Relaxed structures: Fm-3m BaTe(100) on Ia-3 AgSbF6(100)

4 cells of BaTe(100) on 1 of AgSbF6(100), with [01-1] along [001]; the film is strained by −3.4% and −3.4% in the plane and +0.8% along its normal. The learned potential PET-MAD placed the film on the substrate, for up to three pairs of terminations. DFT then relaxed up to 6 Å on each side of the interface, with the rest of the substrate held and the rest of the film rigid, and the same atoms of each slab alone.

The interface (16 Ag, 24 Ba, 96 F, 16 Sb and 24 Te atoms), relaxed in r2SCAN+rVV10:
176
Lattice="9.5874 0 0 0 9.5874 0 0 0 51.2" pbc="T T F"
F 5.803 5.048 6.644
F 3.6 0.522 6.733
Ag 7.085 2.76 6.693
F 8.573 4.522 6.658
Ag 7.288 6.815 6.721
F 1.197 9.054 6.738
F 5.216 7.994 6.942
F 9.157 1.594 6.961
F 4.161 3.137 7.142
F 0.634 6.43 7.138
F 6.161 0.838 7.363
F 8.225 8.738 7.368
F 1.476 3.79 7.468
F 3.311 5.788 7.476
Sb 0.107 0.149 8.086
Sb 4.628 4.653 8.148
Sb 4.688 9.434 8.08
Sb 0.164 4.925 8.153
F 6.129 3.644 8.829
F 1.503 1.18 8.851
F 8.264 5.944 8.85
F 3.296 8.403 8.851
F 8.998 3.462 9.12
F 5.382 6.12 9.113
F 4.327 1.299 9.265
F 0.467 8.282 9.265
F 8.48 0.787 9.425
F 5.905 8.799 9.418
F 3.61 4.159 9.668
F 1.195 5.427 9.661
Ag 2.613 2.215 10.71
Ag 7.347 2.514 10.659
Ag 7.018 7.061 10.664
Ag 2.176 7.374 10.713
F 1.093 0.587 11.567
F 5.887 4.206 11.567
F 8.494 5.381 11.567
F 3.7 9 11.567
F 5.381 1.442 11.916
F 0.587 3.352 11.916
F 4.206 6.236 11.916
F 9 8.146 11.916
F 8.146 1.093 12.422
F 3.352 3.7 12.422
F 1.442 5.887 12.422
F 6.236 8.494 12.422
Sb 0 0 13.009
Sb 4.794 0 13.009
Sb 0 4.794 13.009
Sb 4.794 4.794 13.009
F 3.352 1.093 13.596
F 8.146 3.7 13.596
F 6.236 5.887 13.596
F 1.442 8.494 13.596
F 0.587 1.442 14.102
F 5.381 3.352 14.102
F 9 6.236 14.102
F 4.207 8.146 14.102
F 5.887 0.587 14.451
F 1.093 4.207 14.451
F 3.7 5.381 14.451
F 8.494 9 14.451
Ag 2.397 2.397 15.406
Ag 7.191 2.397 15.406
Ag 2.397 7.191 15.406
Ag 7.191 7.191 15.406
F 3.7 0.587 16.361
F 8.494 4.206 16.361
F 5.887 5.381 16.361
F 1.093 9 16.361
F 9 1.442 16.709
F 4.207 3.352 16.709
F 0.587 6.236 16.709
F 5.381 8.146 16.709
F 6.236 1.093 17.215
F 1.442 3.7 17.215
F 3.352 5.887 17.215
F 8.146 8.494 17.215
Sb 0 0 17.803
Sb 4.794 0 17.803
Sb 0 4.794 17.803
Sb 4.794 4.794 17.803
F 1.442 1.093 18.39
F 6.236 3.7 18.39
F 8.146 5.887 18.39
F 3.352 8.494 18.39
F 4.206 1.442 18.896
F 9 3.352 18.896
F 5.381 6.236 18.896
F 0.587 8.146 18.896
F 8.494 0.587 19.245
F 3.7 4.207 19.245
F 1.093 5.381 19.245
F 5.887 9 19.245
Ag 7.12 2.315 20.127
Ag 2.307 2.528 20.147
Ag 7.25 7.268 20.12
Ag 2.436 7.096 20.194
F 1 0.775 21.118
F 3.808 8.813 21.127
F 5.914 4.109 21.24
F 8.44 5.482 21.256
F 5.417 1.336 21.501
F 8.978 8.235 21.472
F 0.55 3.435 21.602
F 4.207 6.14 21.602
F 8.086 1.143 22.068
F 3.377 3.65 22.13
F 6.307 8.42 22.077
F 1.375 5.915 22.176
Sb 9.566 0.082 22.558
Sb 4.831 9.481 22.578
Sb 4.86 4.726 22.685
Sb 9.473 4.83 22.701
F 1.497 8.579 22.94
F 3.319 0.982 22.99
F 8.087 3.726 23.303
F 6.23 5.822 23.34
F 0.621 1.407 23.765
F 4.182 8.142 23.762
F 5.339 3.32 23.861
F 8.982 6.214 23.901
F 5.729 0.573 24.11
F 8.678 8.973 24.087
F 0.97 4.226 24.178
F 3.755 5.31 24.159
Ag 2.818 2.534 24.619
Ag 1.964 7.042 24.603
Ba 4.86 0.044 26.731
Ba 9.493 0.076 26.693
Ba 9.511 4.85 26.789
Ba 4.837 4.857 26.784
Te 7.179 2.464 27.002
Te 7.173 7.243 27.01
Te 2.396 2.438 27.173
Te 2.363 7.272 27.154
Te 4.77 0.047 30.408
Te 9.584 0.062 30.402
Ba 7.173 2.447 30.438
Te 9.582 4.842 30.419
Te 4.771 4.855 30.416
Ba 7.182 7.25 30.442
Ba 2.39 2.449 30.557
Ba 2.374 7.247 30.55
Ba 4.779 0.054 33.997
Ba 9.573 0.054 33.997
Te 2.382 2.451 33.997
Te 7.176 2.451 33.997
Ba 4.779 4.848 33.997
Ba 9.573 4.848 33.997
Te 2.382 7.245 33.997
Te 7.176 7.245 33.997
Te 4.779 0.054 37.536
Te 9.573 0.054 37.536
Ba 2.382 2.451 37.536
Ba 7.176 2.451 37.536
Te 4.779 4.848 37.536
Te 9.573 4.848 37.536
Ba 2.382 7.245 37.536
Ba 7.176 7.245 37.536
Ba 4.784 0.059 41.081
Ba 9.578 0.059 41.081
Te 2.388 2.458 41.06
Te 7.182 2.458 41.06
Ba 4.784 4.853 41.081
Ba 9.578 4.853 41.081
Te 2.388 7.252 41.06
Te 7.182 7.252 41.06
Ba 2.389 2.456 44.511
Ba 7.182 2.456 44.511
Ba 2.389 7.249 44.511
Ba 7.182 7.249 44.511
Te 4.785 0.06 44.596
Te 9.579 0.06 44.596
Te 4.785 4.854 44.596
Te 9.579 4.854 44.596

The strained slab of Fm-3m BaTe(100) alone (24 Ba and 24 Te atoms), relaxed in r2SCAN+rVV10:
48
Lattice="9.5874 0 0 0 9.5874 0 0 0 30.72" pbc="T T F"
Te 2.384 2.453 6.529
Te 7.178 2.451 6.532
Te 2.383 7.244 6.529
Te 7.179 7.247 6.53
Ba 4.781 0.054 6.615
Ba 9.577 0.055 6.616
Ba 4.784 4.848 6.615
Ba 9.575 4.847 6.618
Ba 7.175 2.45 10.047
Ba 2.385 2.453 10.043
Ba 2.382 7.244 10.041
Ba 7.178 7.247 10.044
Te 4.778 0.055 10.067
Te 9.575 0.057 10.069
Te 9.572 4.849 10.071
Te 4.782 4.851 10.069
Ba 4.778 0.05 13.592
Ba 9.572 0.05 13.592
Te 2.381 2.447 13.592
Te 7.175 2.447 13.592
Ba 4.778 4.844 13.592
Ba 9.572 4.844 13.592
Te 2.381 7.241 13.592
Te 7.175 7.241 13.592
Te 4.778 0.05 17.131
Te 9.572 0.05 17.131
Ba 2.381 2.447 17.131
Ba 7.175 2.447 17.131
Te 4.778 4.844 17.131
Te 9.572 4.844 17.131
Ba 2.381 7.241 17.131
Ba 7.175 7.241 17.131
Ba 4.782 0.055 20.676
Ba 9.576 0.055 20.676
Te 2.386 2.454 20.654
Te 7.18 2.454 20.654
Ba 4.782 4.849 20.676
Ba 9.576 4.849 20.676
Te 2.386 7.248 20.654
Te 7.18 7.248 20.654
Ba 2.387 2.452 24.105
Ba 7.181 2.452 24.105
Ba 2.387 7.245 24.105
Ba 7.181 7.245 24.105
Te 4.784 0.056 24.191
Te 9.578 0.056 24.191
Te 4.784 4.85 24.191
Te 9.578 4.85 24.191
